Relaxed surfaces of LuHf2NO4 (Cmcm)

Miller indices refer to the conventional cell with roughly a = 4.1 Å, b = 10.5 Å, c = 10.8 Å. A slab's termination, or an adsorbate's site, needn't be the most stable one. Unless it was free, the lattice is the bulk crystal's, which may come from another functional.

A (110) slab (12 Hf, 6 Lu, 6 N and 24 O atoms), relaxed in r2SCAN:
48
Lattice="5.6366 0 0 0 10.8518 0 0 0 25.0078" pbc="T T F"
O 1.412 6.067 7.685
O 1.412 10.211 7.685
N 2.203 2.713 8.015
Lu 2.376 8.139 8.031
Hf 2.82 0.788 8.377
Hf 2.82 4.638 8.377
O 3.901 6.639 8.383
O 3.901 9.639 8.383
O 4.712 1.151 8.99
O 4.712 4.275 8.99
Hf 0.024 6.188 9.18
Hf 0.024 10.089 9.18
Lu 0.455 2.713 9.481
N 0.821 8.139 9.542
O 1.665 0.685 9.976
O 1.665 4.741 9.976
O 5.447 6.072 11.319
O 5.447 10.205 11.319
N 0.653 2.713 11.723
Lu 0.955 8.139 11.759
Hf 1.421 0.776 12.059
Hf 1.421 4.65 12.059
O 2.358 6.608 12.275
O 2.358 9.669 12.275
O 3.238 1.182 12.733
O 3.238 4.243 12.733
Hf 4.175 6.202 12.949
Hf 4.175 10.076 12.949
Lu 4.641 2.713 13.248
N 4.943 8.139 13.285
O 0.15 0.646 13.689
O 0.15 4.78 13.689
O 3.932 6.11 15.032
O 3.932 10.167 15.032
N 4.776 2.713 15.465
Lu 5.142 8.139 15.527
Hf 5.573 0.762 15.828
Hf 5.573 4.663 15.828
O 0.885 6.577 16.017
O 0.885 9.7 16.017
O 1.696 1.213 16.625
O 1.696 4.213 16.625
Hf 2.777 6.214 16.631
Hf 2.777 10.064 16.631
Lu 3.22 2.713 16.977
N 3.393 8.139 16.993
O 4.184 0.641 17.323
O 4.184 4.785 17.323

A (100) slab (24 Hf, 12 Lu, 12 N and 48 O atoms), relaxed in r2SCAN:
96
Lattice="10.5397 0 0 0 10.8518 0 0 0 25.2396" pbc="T T F"
O 0.46 1.19 7.499
O 0.46 4.236 7.499
O 10.08 6.615 7.499
O 10.08 9.662 7.499
O 3.052 0.657 7.628
Lu 1.997 2.713 7.638
N 8.324 2.713 7.647
O 3.052 4.768 7.628
O 7.488 6.083 7.628
N 2.215 8.139 7.647
Lu 8.543 8.139 7.638
O 7.488 10.194 7.628
Hf 9.042 0.787 7.743
Hf 9.042 4.639 7.743
Hf 1.497 6.213 7.743
Hf 1.497 10.065 7.743
Hf 3.807 0.754 9.526
Hf 3.807 4.671 9.526
Hf 6.733 6.18 9.526
Hf 6.733 10.097 9.526
O 5.762 1.181 9.551
N 2.955 2.713 9.581
Lu 7.255 2.713 9.618
O 5.762 4.244 9.551
O 4.778 6.607 9.551
Lu 3.284 8.139 9.618
N 7.584 8.139 9.581
O 4.778 9.67 9.551
O 8.554 0.68 9.666
O 8.554 4.746 9.666
O 1.986 6.106 9.666
O 1.986 10.172 9.666
O 3.217 0.637 11.574
Lu 1.993 2.713 11.592
O 3.217 4.789 11.574
O 7.323 6.063 11.574
Lu 8.547 8.139 11.592
O 7.323 10.215 11.574
Hf 9.095 0.777 11.689
O 0.495 1.185 11.665
N 8.258 2.713 11.654
O 0.495 4.241 11.665
Hf 9.095 4.649 11.689
Hf 1.445 6.203 11.689
O 10.044 6.61 11.665
N 2.282 8.139 11.654
O 10.044 9.667 11.665
Hf 1.445 10.074 11.689
Hf 3.825 0.777 13.55
O 5.765 1.185 13.574
N 2.988 2.713 13.586
Lu 7.263 2.713 13.647
O 5.765 4.241 13.574
Hf 3.825 4.649 13.55
Hf 6.715 6.203 13.55
O 4.775 6.61 13.574
Lu 3.277 8.139 13.647
N 7.551 8.139 13.586
O 4.775 9.667 13.574
Hf 6.715 10.074 13.55
O 8.486 0.637 13.666
O 8.486 4.789 13.666
O 2.053 6.063 13.666
O 2.053 10.215 13.666
O 3.284 0.68 15.573
Lu 1.986 2.713 15.622
O 3.284 4.746 15.573
O 7.255 6.106 15.573
Lu 8.554 8.139 15.622
O 7.255 10.172 15.573
Hf 9.076 0.754 15.714
O 0.492 1.181 15.688
N 8.225 2.713 15.658
O 0.492 4.244 15.688
Hf 9.076 4.671 15.714
Hf 1.463 6.18 15.714
O 10.047 6.607 15.688
N 2.314 8.139 15.658
O 10.047 9.67 15.688
Hf 1.463 10.097 15.714
Hf 3.772 0.787 17.497
Hf 3.772 4.639 17.497
Hf 6.767 6.213 17.497
Hf 6.767 10.065 17.497
O 8.322 0.657 17.612
N 3.054 2.713 17.593
Lu 7.267 2.713 17.602
O 8.322 4.768 17.612
O 2.218 6.083 17.612
Lu 3.273 8.139 17.602
N 7.485 8.139 17.593
O 2.218 10.194 17.612
O 5.729 1.19 17.74
O 5.729 4.236 17.74
O 4.81 6.615 17.74
O 4.81 9.662 17.74

A (023) slab (16 Hf, 8 Lu, 8 N and 32 O atoms), relaxed in r2SCAN:
64
Lattice="3.9998 0 0 1.9999 19.1755 0 0 0 26.7002" pbc="T T F"
O 4 2.755 7.648
N 4 6.041 8.092
O 2 9.033 8.071
O 2 0.39 8.293
Lu 2 6.9 8.406
O 2 13.031 8.544
Hf 4 1.069 8.645
Hf 4 4.26 8.949
Hf 2 10.68 8.939
Hf 4 13.477 9.041
O 4 11.29 9.067
Lu 4 17.617 9.342
O 4 15.401 9.379
O 2 4.532 9.58
N 2 18.283 9.863
O 4 2.201 10.199
O 2 7.158 10.588
N 2 10.331 10.943
O 4 13.261 10.998
O 4 4.812 11.309
Lu 4 11.106 11.544
Hf 2 5.245 11.569
O 4 17.32 11.631
Hf 4 15.131 11.854
Hf 2 17.926 11.884
Hf 2 8.468 12.039
O 2 15.637 11.978
Lu 4 2.675 12.226
O 4 8.956 12.461
O 4 0.57 12.675
N 2 3.475 12.883
O 2 6.632 13.096
O 4 11.499 13.604
N 4 14.656 13.817
O 2 17.561 14.026
O 2 9.175 14.239
Lu 2 15.456 14.474
O 4 2.495 14.723
Hf 4 9.663 14.661
Hf 4 0.205 14.816
Hf 2 3 14.846
O 2 0.811 15.069
Hf 4 12.886 15.131
Lu 2 7.025 15.156
O 2 13.319 15.392
O 2 4.87 15.702
N 4 7.8 15.757
O 4 10.973 16.112
O 2 15.93 16.501
N 2 19.024 16.837
O 4 13.599 17.12
O 2 2.73 17.322
Lu 2 0.514 17.358
O 2 6.841 17.633
Hf 2 4.654 17.659
Hf 4 7.451 17.761
Hf 2 13.871 17.751
Hf 2 17.062 18.055
O 4 5.1 18.156
Lu 4 11.231 18.294
O 4 17.741 18.407
O 4 9.098 18.629
N 2 12.09 18.608
O 2 15.376 19.052
